Relaxed point defects in Y2Ge3 (Fmmm)

Each is one defect in a periodic cell, named by the atoms that it adds and removes. Nearby atoms may have rearranged, and its site needn't be the most stable one. Unless it was free, the lattice is the bulk crystal's, which may come from another functional.

One Y vacancy (Ge30Y19), relaxed in r2SCAN:
49
Lattice="-4.0918 7.8836 -6.9352 8.1835 3.9418 6.9352 24.5505 -7.8836 13.8705" pbc="T T T"
Ge 0.002 2.234 -1.251
Ge 4.092 6.2 -1.265
Y 2.223 3.924 0.047
Y 6.003 3.961 -0.028
Ge 8.194 5.676 1.245
Ge 4.073 1.736 1.267
Ge 8.177 2.27 1.274
Ge 4.118 6.185 1.255
Ge 4.086 3.941 2.436
Ge 8.186 7.895 2.461
Y 6.14 -1.959 3.474
Y 6.111 1.96 3.463
Y 10.227 1.959 3.474
Y 6.136 5.901 3.473
Y 10.229 5.913 3.471
Ge 12.291 0.021 4.514
Ge 8.177 3.94 4.488
Ge 12.282 7.886 4.488
Ge 8.183 1.683 5.67
Ge 16.37 1.698 5.675
Ge 12.266 2.281 5.686
Ge 12.273 5.649 5.685
Y 14.159 0.006 6.914
Y 18.548 -0.019 6.907
Y 18.255 3.932 6.937
Y 14.479 3.952 6.937
Y 10.382 0.038 6.957
Y 10.052 3.959 6.983
Ge 16.357 -1.735 8.18
Ge 16.374 1.672 8.209
Ge 20.478 2.206 8.202
Ge 12.272 2.271 8.211
Ge 16.365 -3.954 9.396
Ge 20.464 0.001 9.372
Ge 16.367 3.942 9.375
Y 18.415 -1.96 10.408
Y 22.503 -1.936 10.41
Y 18.44 1.981 10.398
Y 22.506 5.878 10.41
Ge 20.459 -3.942 11.413
Ge 24.534 -0.021 11.449
Ge 24.559 -2.281 12.621
Ge 20.456 -1.698 12.61
Ge 20.492 1.761 12.61
Ge 24.518 2.181 12.61
Y 22.667 -0.006 13.849
Y 26.444 -0.038 13.892
Ge 24.553 -2.271 15.146
Ge 28.616 1.699 15.125

One Ge vacancy (Ge29Y20), relaxed in r2SCAN:
49
Lattice="-4.0918 7.8836 -6.9352 8.1835 3.9418 6.9352 24.5505 -7.8836 13.8705" pbc="T T T"
Ge 4.096 6.217 -1.26
Ge -0.002 2.198 -1.126
Y 2.192 3.959 -0.053
Y 5.955 3.935 0.013
Ge 4.028 1.692 1.259
Ge 8.18 2.277 1.267
Ge 8.183 5.621 1.279
Ge 4.084 6.217 1.275
Ge 4.073 3.949 2.437
Ge 8.18 7.892 2.457
Y 6.14 1.988 3.455
Y 10.224 1.971 3.464
Y 6.149 5.915 3.489
Y 10.21 5.912 3.487
Ge 12.274 -0.034 4.511
Ge 8.181 3.973 4.507
Ge 12.272 7.883 4.5
Ge 12.262 2.262 5.638
Ge 12.306 5.599 5.643
Ge 8.182 1.669 5.656
Ge 16.342 1.666 5.651
Y 18.574 -0.011 6.909
Y 10.075 3.931 6.908
Y 14.487 3.945 6.94
Y 18.263 3.971 6.879
Y 10.385 0.015 6.957
Y 14.161 0.006 6.953
Ge 16.365 -1.708 8.212
Ge 16.44 1.686 8.187
Ge 12.287 2.249 8.181
Ge 20.459 0.149 9.271
Ge 16.374 -3.963 9.404
Ge 16.387 3.946 9.363
Y 18.443 -1.954 10.395
Y 22.489 -1.948 10.39
Y 14.336 1.981 10.393
Y 22.498 5.907 10.401
Y 22.497 1.95 10.453
Y 18.416 1.951 10.452
Ge 20.464 -3.93 11.444
Ge 24.554 0.014 11.415
Ge 24.558 -2.24 12.578
Ge 20.462 -1.64 12.593
Ge 20.459 1.652 12.629
Ge 24.551 2.273 12.606
Y 22.682 0.006 13.881
Y 26.442 0.015 13.876
Ge 24.552 -2.273 15.106
Ge 28.649 1.797 15.143
